Relaxed structures: Pnma Ni2Si(100) on I41/a SrWO4(112)

2 cells of Ni2Si(100) on 1 of SrWO4(112), with [001] along [11-1]; the film is strained by +3.4% and +0.7% in the plane and −1.8% along its normal. The learned potential PET-MAD placed the film on the substrate, for up to three pairs of terminations. DFT then relaxed up to 6 Å on each side of the interface, with the rest of the substrate held and the rest of the film rigid, and the same atoms of each slab alone.

The interface (40 Ni, 48 O, 20 Si, 12 Sr and 12 W atoms), relaxed in r2SCAN+rVV10:
132
Lattice="7.0481 0 0 0 7.6455 0 0 0 44.8" pbc="T T F"
O 0.412 5.952 6.651
O 4.269 6.237 7.527
O 2.086 0.454 7.738
O 4.717 1.527 7.963
W 3.707 0.066 8.323
W 0.207 5.671 8.331
Sr 0.127 1.768 8.446
Sr 3.834 3.918 8.404
O 6.275 4.153 8.476
O 1.817 5.256 9.026
O 6.576 7.141 9.153
O 2.302 2.357 9.803
O 3.682 7.384 10.099
O 6.411 2.35 10.743
O 4.212 4.211 10.869
O 6.829 5.242 11.317
W 2.287 1.934 11.539
Sr 2.279 5.761 11.527
W 5.805 3.809 11.57
Sr 5.789 7.618 11.55
O 1.265 0.487 11.76
O 3.897 1.601 12.235
O 1.638 3.361 12.393
O 4.396 6.084 13.021
O 5.758 3.473 13.317
O 1.468 6.196 13.944
O 6.26 0.35 14.093
O 1.848 1.449 14.533
W 0.828 0 14.775
Sr 4.352 1.911 14.775
Sr 0.828 3.823 14.775
W 4.352 5.734 14.775
O 3.332 4.285 15.017
O 5.968 5.384 15.456
O 3.711 7.183 15.605
O 6.47 2.261 16.233
O 0.783 7.295 16.528
O 3.542 2.373 17.156
O 1.285 4.173 17.305
O 3.922 5.272 17.744
Sr 2.901 0 17.986
W 6.425 1.911 17.986
W 2.901 3.823 17.986
Sr 6.425 5.734 17.986
O 5.405 0.462 18.228
O 0.994 1.561 18.668
O 5.785 3.361 18.817
O 1.495 6.084 19.444
O 2.857 3.473 19.74
O 5.64 6.214 20.408
O 3.367 0.316 20.521
O 5.984 1.447 20.972
W 4.972 0.001 21.241
Sr 1.452 1.906 21.174
Sr 4.958 3.822 21.18
W 1.446 5.749 21.202
O 0.433 4.296 21.454
O 3.06 5.385 21.868
O 0.84 7.202 22.05
O 3.539 2.185 22.61
O 4.944 7.307 23
O 0.723 2.382 23.529
O 5.469 4.365 23.619
O 1.012 5.301 24.117
W 7.046 3.842 24.274
W 3.653 1.906 24.375
Sr 3.489 5.704 24.404
Sr 0.108 0.1 24.474
O 5.383 1.843 24.742
O 2.697 0.411 24.85
O 2.914 3.382 25.075
O 6.971 3.662 26.07
Ni 2.951 0.035 26.858
Ni 3.043 3.697 26.978
Si 0.809 3.754 27.618
Si 4.207 5.691 27.65
Ni 5.495 7.551 27.582
Ni 5.455 3.764 27.698
Si 0.75 7.584 27.689
Si 4.236 1.816 27.844
Ni 1.966 5.67 28.187
Ni 1.932 1.852 28.296
Ni 6.566 1.826 28.777
Ni 6.612 5.661 28.776
Ni 3.57 7.537 29.202
Ni 3.574 3.783 29.273
Ni 1.107 3.758 29.905
Ni 1.12 7.574 29.929
Si 5.838 7.56 29.946
Si 5.838 3.756 29.974
Si 2.376 5.659 30.414
Si 2.367 1.85 30.478
Ni 4.659 1.824 30.599
Ni 4.671 5.672 30.625
Ni 0.087 1.848 31.207
Ni 0.103 5.664 31.212
Ni 3.031 7.569 31.637
Ni 3.03 3.758 31.654
Ni 5.507 3.748 32.286
Ni 5.507 7.571 32.286
Si 0.771 3.757 32.419
Si 0.771 7.58 32.419
Si 4.294 1.845 32.87
Si 4.294 5.668 32.87
Ni 1.982 1.837 33.001
Ni 1.982 5.66 33.001
Ni 6.582 1.838 33.589
Ni 6.582 5.661 33.589
Ni 3.582 3.756 34.048
Ni 3.582 7.579 34.048
Ni 1.151 3.758 34.688
Si 5.894 3.753 34.734
Ni 1.151 7.581 34.688
Si 5.894 7.576 34.734
Si 2.354 1.848 35.301
Ni 4.661 1.843 35.318
Si 2.354 5.671 35.301
Ni 4.661 5.665 35.318
Ni 0.06 1.849 35.946
Ni 0.06 5.672 35.946
Ni 3.042 3.76 36.521
Ni 3.042 7.582 36.521
Ni 5.456 3.758 36.955
Ni 5.456 7.581 36.955
Si 0.66 3.758 37.475
Si 0.66 7.581 37.475
Ni 1.91 1.846 37.61
Si 4.21 1.848 37.574
Ni 1.91 5.669 37.61
Si 4.21 5.671 37.574
Ni 6.448 1.847 38.189
Ni 6.448 5.67 38.189

The slab of I41/a SrWO4(112) alone (48 O, 12 Sr and 12 W atoms), relaxed in r2SCAN+rVV10:
72
Lattice="7.0481 0 0 0 7.6455 0 0 0 33.6" pbc="T T F"
O 0.412 5.952 7.069
O 4.269 6.237 7.945
O 2.086 0.454 8.156
O 4.717 1.527 8.381
W 3.707 0.066 8.741
W 0.207 5.671 8.749
Sr 3.834 3.918 8.822
Sr 0.127 1.768 8.864
O 6.275 4.153 8.894
O 1.817 5.256 9.444
O 6.576 7.141 9.571
O 2.302 2.357 10.221
O 3.682 7.384 10.517
O 6.411 2.35 11.161
O 4.212 4.211 11.287
O 6.829 5.242 11.735
Sr 2.279 5.761 11.945
W 2.287 1.934 11.957
W 5.805 3.809 11.988
Sr 5.789 7.618 11.968
O 1.265 0.487 12.178
O 3.897 1.601 12.653
O 1.638 3.361 12.812
O 4.396 6.084 13.439
O 5.758 3.473 13.735
O 1.468 6.196 14.363
O 6.26 0.35 14.511
O 1.848 1.449 14.951
W 0.828 0 15.193
Sr 4.352 1.911 15.193
Sr 0.828 3.823 15.193
W 4.352 5.734 15.193
O 3.332 4.285 15.435
O 5.968 5.384 15.874
O 3.711 7.183 16.023
O 6.47 2.261 16.651
O 0.783 7.295 16.947
O 3.542 2.373 17.574
O 1.285 4.173 17.723
O 3.922 5.272 18.163
Sr 2.901 0 18.404
W 6.425 1.911 18.404
W 2.901 3.823 18.404
Sr 6.425 5.734 18.404
O 5.405 0.462 18.646
O 0.994 1.561 19.086
O 5.785 3.361 19.235
O 1.495 6.084 19.862
O 2.857 3.473 20.158
O 5.614 6.204 20.795
O 3.344 0.31 20.946
O 5.983 1.43 21.412
Sr 1.46 1.94 21.626
Sr 4.973 3.805 21.646
W 1.444 5.752 21.612
W 4.958 7.63 21.643
O 0.421 4.318 21.873
O 3.043 5.358 22.311
O 0.831 7.213 22.439
O 3.578 2.179 23.067
O 4.936 7.218 23.384
O 0.674 2.405 24.02
O 5.435 4.306 24.148
Sr 0.075 0.139 24.737
O 0.989 5.398 24.677
W 3.553 1.846 24.839
W -0.001 3.885 24.834
Sr 3.421 5.638 24.776
O 2.535 0.393 25.204
O 5.173 1.476 25.433
O 2.977 3.309 25.645
O 6.845 3.627 26.517

The strained slab of Pnma Ni2Si(100) alone (40 Ni and 20 Si atoms), relaxed in r2SCAN+rVV10:
60
Lattice="7.0481 0 0 0 7.6455 0 0 0 25.6" pbc="T T F"
Ni 2.913 3.749 7.205
Ni 2.913 7.572 7.205
Si 0.7 3.749 7.792
Ni 5.431 3.749 7.816
Si 0.7 7.572 7.792
Ni 5.431 7.571 7.816
Si 4.153 1.837 7.85
Si 4.153 5.66 7.85
Ni 1.9 1.838 8.424
Ni 1.9 5.66 8.424
Ni 6.531 1.837 8.887
Ni 6.531 5.66 8.887
Ni 3.592 3.749 9.461
Ni 3.592 7.572 9.461
Ni 1.103 3.749 10.057
Si 5.837 3.748 10.13
Ni 1.103 7.572 10.057
Si 5.837 7.571 10.13
Si 2.376 1.837 10.607
Si 2.376 5.66 10.607
Ni 4.662 1.836 10.787
Ni 4.662 5.659 10.787
Ni 0.084 1.84 11.341
Ni 0.084 5.662 11.341
Ni 2.988 3.746 11.827
Ni 2.988 7.569 11.827
Ni 5.476 3.743 12.445
Ni 5.476 7.566 12.445
Si 0.74 3.752 12.578
Si 0.74 7.575 12.578
Si 4.263 1.841 13.029
Si 4.263 5.663 13.029
Ni 1.951 1.833 13.16
Ni 1.951 5.655 13.16
Ni 6.551 1.833 13.748
Ni 6.551 5.656 13.748
Ni 3.551 3.751 14.207
Ni 3.551 7.574 14.207
Ni 1.12 3.753 14.847
Ni 1.12 7.576 14.847
Si 5.863 3.749 14.894
Si 5.863 7.572 14.894
Si 2.324 1.843 15.46
Ni 4.63 1.838 15.477
Si 2.324 5.666 15.46
Ni 4.63 5.661 15.477
Ni 0.029 1.844 16.105
Ni 0.029 5.667 16.105
Ni 3.011 3.755 16.68
Ni 3.011 7.578 16.68
Ni 5.425 3.754 17.114
Ni 5.425 7.576 17.114
Si 0.629 3.754 17.634
Si 0.629 7.576 17.634
Si 4.179 1.843 17.733
Si 4.179 5.666 17.733
Ni 1.879 1.842 17.77
Ni 1.879 5.664 17.77
Ni 6.417 1.842 18.348
Ni 6.417 5.665 18.348

The strained slab of Pnma Ni2Si(100) alone (40 Ni and 20 Si atoms), relaxed in r2SCAN+rVV10:
60
Lattice="7.0481 0 0 0 7.6455 0 0 0 24" pbc="T T F"
Ni 5.978 1.716 6.487
Ni 5.978 5.539 6.487
Ni 2.613 3.627 6.803
Ni 2.613 7.45 6.803
Si 4.894 3.627 7.19
Si 4.893 7.45 7.19
Si 1.389 1.716 7.355
Si 1.389 5.539 7.356
Ni 0.158 3.627 7.548
Ni 0.158 7.45 7.548
Ni 3.745 1.716 7.917
Ni 3.745 5.539 7.917
Ni 6.208 1.716 8.775
Ni 6.208 5.538 8.775
Ni 2.072 3.628 9.132
Ni 2.072 7.45 9.132
Ni 4.604 3.628 9.577
Ni 4.604 7.451 9.577
Si 6.908 3.627 9.894
Si 6.908 7.45 9.894
Si 3.337 1.715 10.149
Si 3.337 5.538 10.149
Ni 1.063 1.715 10.544
Ni 1.063 5.537 10.544
Ni 5.555 1.72 11.092
Ni 5.555 5.543 11.092
Ni 2.783 3.624 11.485
Ni 2.783 7.447 11.485
Ni 0.248 3.623 12.163
Ni 0.248 7.445 12.163
Si 4.984 3.632 12.296
Si 4.984 7.454 12.296
Si 1.461 1.72 12.747
Si 1.461 5.543 12.747
Ni 3.772 1.71 12.892
Ni 3.772 5.533 12.892
Ni 6.215 1.711 13.495
Ni 6.215 5.534 13.495
Ni 2.185 3.632 13.9
Ni 2.185 7.454 13.9
Ni 4.6 3.626 14.591
Si 6.915 3.627 14.648
Ni 4.6 7.449 14.591
Si 6.915 7.45 14.648
Ni 1.086 1.717 15.143
Ni 1.086 5.54 15.143
Si 3.413 1.717 15.19
Si 3.413 5.54 15.19
Ni 5.76 1.716 15.968
Ni 5.76 5.539 15.968
Ni 2.595 3.629 16.373
Ni 2.595 7.452 16.373
Ni 0.208 3.631 16.888
Ni 0.208 7.454 16.888
Si 4.921 3.627 17.016
Si 4.921 7.45 17.016
Si 1.481 1.718 17.366
Si 1.481 5.541 17.366
Ni 3.767 1.716 17.472
Ni 3.767 5.538 17.472

The interface (40 Ni, 48 O, 20 Si, 12 Sr and 12 W atoms), relaxed in r2SCAN+rVV10:
132
Lattice="7.0481 0 0 0 7.6455 0 0 0 44.8" pbc="T T F"
O 0.412 5.952 6.583
O 4.269 6.237 7.459
O 2.086 0.454 7.671
O 4.717 1.527 7.895
W 3.707 0.066 8.256
Sr 3.834 3.918 8.336
W 0.207 5.671 8.263
Sr 0.127 1.768 8.378
O 6.275 4.153 8.408
O 1.817 5.256 8.958
O 6.576 7.141 9.085
O 2.302 2.357 9.735
O 3.682 7.384 10.032
O 6.411 2.35 10.675
O 4.212 4.211 10.801
O 6.829 5.242 11.25
W 2.287 1.934 11.471
W 5.805 3.809 11.502
Sr 2.279 5.761 11.46
Sr 5.789 7.618 11.483
O 1.265 0.487 11.693
O 3.897 1.601 12.168
O 1.638 3.361 12.326
O 4.396 6.084 12.953
O 5.758 3.473 13.249
O 1.468 6.196 13.877
O 6.26 0.35 14.026
O 1.848 1.449 14.465
W 0.828 0 14.707
Sr 4.352 1.911 14.707
Sr 0.828 3.823 14.707
W 4.352 5.734 14.707
O 3.332 4.285 14.949
O 5.968 5.384 15.389
O 3.711 7.183 15.537
O 6.47 2.261 16.165
O 0.783 7.295 16.461
O 3.542 2.373 17.088
O 1.285 4.173 17.237
O 3.922 5.272 17.677
Sr 2.901 0 17.919
W 6.425 1.911 17.919
W 2.901 3.823 17.919
Sr 6.425 5.734 17.919
O 5.405 0.462 18.161
O 0.994 1.561 18.6
O 5.785 3.361 18.749
O 1.495 6.084 19.377
O 2.857 3.473 19.672
O 5.651 6.222 20.31
O 3.371 0.346 20.437
O 5.982 1.474 20.888
W 4.982 0.016 21.139
Sr 1.463 1.94 21.081
Sr 4.939 3.849 21.092
W 1.453 5.799 21.144
O 0.434 4.346 21.494
O 3.072 5.457 21.791
O 0.84 7.282 21.915
O 3.52 2.304 22.533
O 4.956 7.312 22.887
O 0.728 2.433 23.407
O 5.463 4.418 23.485
W 0.065 3.992 24.012
O 1.089 5.461 23.951
Sr 0.081 0.206 24.307
W 3.541 1.984 24.298
Sr 3.515 5.783 24.411
O 2.596 0.489 24.681
O 5.211 1.729 24.766
O 2.92 3.45 25.139
O 6.938 3.759 25.768
Ni 2.742 3.794 27.207
Ni 2.678 0.019 27.258
Si 0.407 3.815 27.412
Si 0.345 7.633 27.457
Si 3.848 5.736 27.748
Si 3.856 1.899 27.859
Ni 6.161 5.747 27.915
Ni 6.179 1.894 27.984
Ni 1.528 1.924 28.408
Ni 1.538 5.704 28.362
Ni 4.682 3.83 28.814
Ni 4.673 7.632 28.829
Ni 0.038 3.819 29.629
Si 2.377 3.821 29.574
Si 2.35 7.633 29.583
Ni 0.037 7.636 29.676
Si 5.851 5.727 30.142
Ni 3.515 1.902 30.24
Si 5.846 1.907 30.172
Ni 3.532 5.732 30.21
Ni 1.087 1.917 30.894
Ni 1.1 5.714 30.881
Ni 5.164 3.824 31.286
Ni 5.168 7.636 31.298
Ni 2.694 3.816 31.89
Ni 2.692 7.634 31.889
Si 0.396 3.817 32.09
Si 0.401 7.633 32.095
Si 3.898 1.913 32.531
Si 3.898 5.735 32.531
Ni 6.21 1.905 32.661
Ni 6.21 5.727 32.661
Ni 1.618 1.876 33.304
Ni 1.618 5.699 33.304
Ni 4.563 3.821 33.682
Ni 4.563 7.644 33.682
Ni 0.005 3.811 34.309
Ni 0.005 7.634 34.309
Si 2.311 3.804 34.516
Si 2.311 7.627 34.516
Si 5.84 1.902 34.915
Si 5.84 5.725 34.915
Ni 3.524 1.899 35.133
Ni 3.524 5.722 35.133
Ni 1.029 1.903 35.68
Ni 1.029 5.726 35.68
Ni 5.104 3.813 36.01
Ni 5.104 7.636 36.01
Ni 2.652 3.811 36.788
Ni 2.652 7.634 36.788
Ni 6.143 1.9 37.273
Si 0.332 3.812 37.327
Ni 6.143 5.723 37.273
Si 0.332 7.635 37.327
Si 3.825 1.901 37.489
Si 3.825 5.724 37.489
Ni 1.553 1.899 37.979
Ni 1.553 5.722 37.979
Ni 4.834 3.813 38.286
Ni 4.834 7.636 38.286

The strained slab of Pnma Ni2Si(100) alone (40 Ni and 20 Si atoms), relaxed in r2SCAN+rVV10:
60
Lattice="7.0481 0 0 0 7.6455 0 0 0 24" pbc="T T F"
Si 0.277 0.006 6.596
Ni 2.598 0.005 6.558
Si 0.277 3.829 6.596
Ni 2.598 3.828 6.558
Si 3.799 1.917 6.945
Si 3.799 5.74 6.945
Ni 6.127 1.918 7.058
Ni 6.127 5.74 7.058
Ni 1.462 1.917 7.582
Ni 1.462 5.74 7.582
Ni 4.645 0.006 7.965
Ni 4.645 3.829 7.965
Si 2.312 0.005 8.833
Ni 7.041 0.004 8.829
Si 2.312 3.828 8.833
Ni 7.041 3.826 8.829
Si 5.802 1.915 9.298
Si 5.802 5.737 9.298
Ni 3.493 1.916 9.413
Ni 3.493 5.739 9.413
Ni 1.051 1.915 10.068
Ni 1.051 5.738 10.068
Ni 5.133 0.003 10.467
Ni 5.133 3.826 10.467
Ni 2.659 0 11.1
Ni 2.659 3.822 11.1
Si 0.357 0 11.283
Si 0.357 3.823 11.283
Si 3.863 1.921 11.717
Si 3.863 5.744 11.717
Ni 6.175 1.913 11.848
Ni 6.175 5.736 11.848
Ni 1.583 1.885 12.491
Ni 1.583 5.708 12.491
Ni 4.528 0.007 12.868
Ni 4.528 3.83 12.868
Ni 7.019 3.82 13.495
Ni 7.019 7.643 13.495
Si 2.276 3.813 13.702
Si 2.276 7.635 13.702
Si 5.805 1.911 14.102
Si 5.805 5.733 14.102
Ni 3.489 1.907 14.319
Ni 3.489 5.73 14.319
Ni 0.995 1.912 14.867
Ni 0.995 5.734 14.867
Ni 5.069 3.822 15.197
Ni 5.069 7.644 15.197
Ni 2.617 3.82 15.975
Ni 2.617 7.643 15.975
Ni 6.108 1.909 16.46
Si 0.298 3.821 16.513
Ni 6.108 5.732 16.46
Si 0.298 7.644 16.513
Si 3.79 1.91 16.675
Si 3.79 5.733 16.675
Ni 1.518 1.908 17.166
Ni 1.518 5.731 17.166
Ni 4.8 3.822 17.472
Ni 4.8 7.644 17.472
